Relaxed structures: Fm-3m ZrN(100) on Fd-3m LuIr2(100)

5 cells of ZrN(100) on 2 of LuIr2(100), with [031] along [001]; the film is strained by +2.6% and +2.6% in the plane and −0.7% along its normal. The learned potential PET-MAD placed the film on the substrate, for up to three pairs of terminations. DFT then relaxed up to 6 Å on each side of the interface, with the rest of the substrate held and the rest of the film rigid, and the same atoms of each slab alone.

The strained slab of Fm-3m ZrN(100) alone (30 N and 30 Zr atoms), relaxed in r2SCAN+rVV10:
60
Lattice="5.2542 5.2542 0 -5.2542 5.2542 0 0 0 25.6" pbc="T T F"
N -0.276 1.03 7.101
N 0.775 4.182 7.101
N -2.378 5.233 7.101
N 1.826 7.335 7.101
N -1.327 8.386 7.101
Zr 1.825 2.08 7.238
Zr -1.327 3.132 7.238
Zr 2.876 5.234 7.238
Zr -0.277 6.284 7.238
Zr 0.774 9.436 7.238
Zr -0.277 1.03 9.428
N 1.825 2.081 9.356
N -1.327 3.131 9.356
Zr 0.775 4.182 9.428
Zr -2.378 5.233 9.428
N 2.876 5.233 9.356
N -0.277 6.284 9.356
Zr 1.825 7.335 9.428
Zr -1.327 8.386 9.428
N 0.774 9.437 9.356
N -0.277 1.03 11.663
Zr 1.825 2.081 11.663
Zr -1.328 3.132 11.663
N 0.774 4.183 11.663
N -2.378 5.233 11.663
Zr 2.876 5.233 11.663
Zr -0.277 6.284 11.663
N 1.825 7.335 11.663
N -1.328 8.386 11.663
Zr 0.774 9.437 11.663
Zr -0.277 1.03 13.937
N 1.825 2.081 13.937
N -1.328 3.132 13.937
Zr 0.774 4.183 13.937
Zr -2.378 5.233 13.937
N 2.876 5.233 13.937
N -0.277 6.284 13.937
Zr 1.825 7.335 13.937
Zr -1.328 8.386 13.937
N 0.774 9.437 13.937
N -0.275 1.029 16.233
Zr 1.825 2.081 16.196
Zr -1.328 3.132 16.196
N 0.776 4.181 16.233
N -2.377 5.232 16.233
Zr 2.876 5.234 16.196
Zr -0.277 6.285 16.196
N 1.827 7.334 16.233
N -1.326 8.385 16.233
Zr 0.774 9.437 16.196
Zr -0.276 1.03 18.364
Zr 0.775 4.183 18.364
Zr -2.378 5.233 18.364
Zr 1.826 7.335 18.364
Zr -1.327 8.386 18.364
N 1.829 2.08 18.538
N -1.324 3.131 18.538
N 2.879 5.233 18.538
N -0.273 6.284 18.538
N 0.778 9.436 18.538

The interface (28 Ir, 14 Lu, 30 N and 30 Zr atoms), relaxed in r2SCAN+rVV10:
102
Lattice="5.2542 5.2542 0 -5.2542 5.2542 0 0 0 40.32" pbc="T T F"
Ir -2.622 6.09 7.419
Ir 2.632 6.09 7.419
Lu 0 5.191 8.014
Lu 0 10.446 8.014
Ir -1.367 2.583 8.892
Ir 1.376 2.581 8.891
Ir -1.367 7.837 8.892
Ir 1.376 7.835 8.891
Lu -2.625 5.152 9.857
Lu 2.629 5.152 9.857
Ir 0.004 1.331 10.724
Ir 0.004 3.95 10.675
Ir 0.004 6.586 10.724
Ir 0.004 9.205 10.675
Lu -2.625 7.843 11.655
Lu 2.629 7.843 11.655
Ir -3.941 5.254 12.577
Ir -1.314 5.254 12.577
Ir 1.314 5.254 12.577
Ir 3.941 5.254 12.577
Lu 0 2.627 13.506
Lu 0 7.881 13.506
Ir 2.645 3.927 14.415
Ir -2.678 6.538 14.419
Ir -2.665 3.921 14.461
Ir 2.671 6.551 14.493
Lu 0.005 5.236 15.316
Lu -0.032 10.474 15.351
Ir -1.288 7.779 16.198
Ir 1.329 2.633 16.265
Ir -1.25 2.676 16.313
Ir 1.306 7.844 16.386
Lu -2.639 5.267 17.101
Lu 2.577 5.227 17.174
Ir 0.123 1.181 18.077
Ir -0.122 6.421 18.111
Ir -0.306 9.057 18.149
Ir 0.237 3.984 18.271
Lu -2.173 2.782 18.876
Lu -2.763 7.73 19.124
Ir -3.979 4.82 19.843
Ir 3.656 5.401 19.821
Zr 1.208 4.596 21.394
N 2.303 2.45 21.527
Zr -1.857 5.481 21.546
Zr 0.17 1.487 21.555
N -0.895 3.45 21.646
Zr -0.819 8.646 21.604
N 0.204 6.614 21.67
Zr 2.232 7.632 21.73
N -3.995 4.479 21.807
N 3.266 5.559 21.788
N 0.17 1.373 23.81
Zr 2.28 2.422 23.837
N 1.223 4.5 23.783
N -1.927 5.562 23.81
N -0.873 8.705 23.828
Zr -0.846 3.474 23.903
Zr -4.029 4.542 23.899
Zr 3.313 5.533 23.888
Zr 0.152 6.577 23.92
N 2.278 7.657 23.879
Zr 0.169 1.356 26.156
N 2.271 2.407 26.156
N -0.881 3.458 26.156
N -4.034 4.508 26.156
Zr 1.22 4.508 26.156
Zr -1.932 5.559 26.156
N 3.322 5.559 26.156
N 0.169 6.61 26.156
Zr 2.271 7.661 26.156
Zr -0.882 8.712 26.156
N 0.169 1.356 28.43
Zr 2.271 2.407 28.43
Zr -0.881 3.458 28.43
Zr -4.034 4.508 28.43
N 1.22 4.508 28.43
N -1.932 5.559 28.43
Zr 3.322 5.559 28.43
Zr 0.169 6.61 28.43
N 2.271 7.661 28.43
N -0.882 8.712 28.43
Zr 0.169 1.356 30.689
N 2.273 2.405 30.726
N -0.88 3.456 30.726
N -4.032 4.507 30.726
Zr 1.22 4.509 30.689
Zr -1.932 5.559 30.689
N 3.324 5.558 30.726
N 0.171 6.609 30.726
Zr 2.271 7.661 30.689
Zr -0.882 8.712 30.689
Zr 2.272 2.407 32.857
Zr -0.881 3.458 32.857
Zr -4.033 4.508 32.857
Zr 3.323 5.559 32.857
Zr 0.17 6.61 32.857
N 0.173 1.355 33.031
N 1.224 4.508 33.031
N -1.929 5.559 33.031
N 2.275 7.66 33.031
N -0.878 8.711 33.031

The interface (28 Ir, 14 Lu, 30 N and 30 Zr atoms), relaxed in r2SCAN+rVV10:
102
Lattice="5.2542 5.2542 0 -5.2542 5.2542 0 0 0 38.4" pbc="T T F"
Ir -2.627 4.011 6.585
Ir 2.627 4.011 6.585
Ir -2.631 6.49 6.583
Ir 2.623 6.49 6.583
Lu -0.005 5.254 7.251
Lu 5.249 5.254 7.251
Ir -1.311 2.627 8.322
Ir 1.302 2.626 8.312
Ir -1.311 7.882 8.322
Ir 1.302 7.88 8.312
Lu -2.631 5.253 9.173
Lu 2.623 5.253 9.173
Ir 0.002 1.295 10.136
Ir 0.001 3.958 10.135
Ir 0.002 6.55 10.136
Ir 0.001 9.213 10.135
Lu 2.627 2.626 11.073
Lu 2.627 7.88 11.073
Ir -3.941 5.254 12.007
Ir -1.314 5.254 12.007
Ir 1.314 5.254 12.007
Ir 3.941 5.254 12.007
Lu 0 2.627 12.935
Lu 0 7.881 12.935
Ir 2.702 6.604 13.815
Ir 2.491 3.941 13.891
Ir -2.52 3.954 13.914
Ir -2.656 6.597 13.9
Lu -5.188 5.293 14.719
Lu -0.036 5.258 14.737
Ir 1.311 7.872 15.603
Ir -1.248 7.998 15.599
Ir -1.242 2.582 15.824
Ir 1.33 2.649 15.96
Lu 2.638 5.366 16.375
Lu -2.593 5.365 16.637
Ir 0.168 9.595 17.446
Ir -0.029 6.554 17.511
Ir -0.107 4.1 17.637
Lu 2.289 7.834 18.163
Lu -2.018 8.287 18.163
Ir -0.265 1.506 18.42
Zr -4.429 4.594 20.268
Zr -0.268 6.551 20.285
Zr -1.212 3.563 20.412
Zr 2.865 5.544 20.425
N 1.871 7.699 20.411
N -1.409 8.681 20.41
N -0.273 1.353 20.495
N -2.403 5.593 20.502
Zr 1.734 2.408 20.58
N 0.82 4.519 20.565
N -4.481 4.522 22.609
N 2.888 5.576 22.632
N -0.271 6.638 22.631
Zr -0.306 1.351 22.7
N 1.825 2.421 22.706
N -1.317 3.477 22.662
Zr 0.778 4.58 22.743
Zr -2.368 5.558 22.713
Zr 1.818 7.707 22.664
Zr -1.297 8.702 22.673
N -0.271 1.374 24.969
Zr 1.831 2.425 24.969
Zr -1.321 3.476 24.969
Zr -4.474 4.526 24.969
N 0.78 4.526 24.969
N -2.372 5.577 24.969
Zr 2.882 5.577 24.969
Zr -0.271 6.628 24.969
N 1.831 7.679 24.969
N -1.322 8.73 24.969
Zr -0.271 1.374 27.243
N 1.831 2.425 27.243
N -1.321 3.476 27.243
N -4.474 4.526 27.243
Zr 0.78 4.526 27.243
Zr -2.372 5.577 27.243
N 2.882 5.577 27.243
N -0.271 6.628 27.243
Zr 1.831 7.679 27.243
Zr -1.322 8.73 27.243
N -0.269 1.373 29.539
Zr 1.831 2.425 29.502
Zr -1.322 3.476 29.502
Zr -4.474 4.527 29.502
N 0.782 4.525 29.539
N -2.371 5.576 29.539
Zr 2.882 5.578 29.502
Zr -0.271 6.628 29.502
N 1.833 7.678 29.539
N -1.32 8.729 29.539
Zr -0.27 1.374 31.67
Zr 0.781 4.526 31.67
Zr -2.372 5.577 31.67
Zr 1.832 7.679 31.67
Zr -1.321 8.73 31.67
N 1.835 2.424 31.844
N -1.318 3.475 31.844
N -4.471 4.526 31.844
N 2.885 5.577 31.844
N -0.267 6.628 31.844
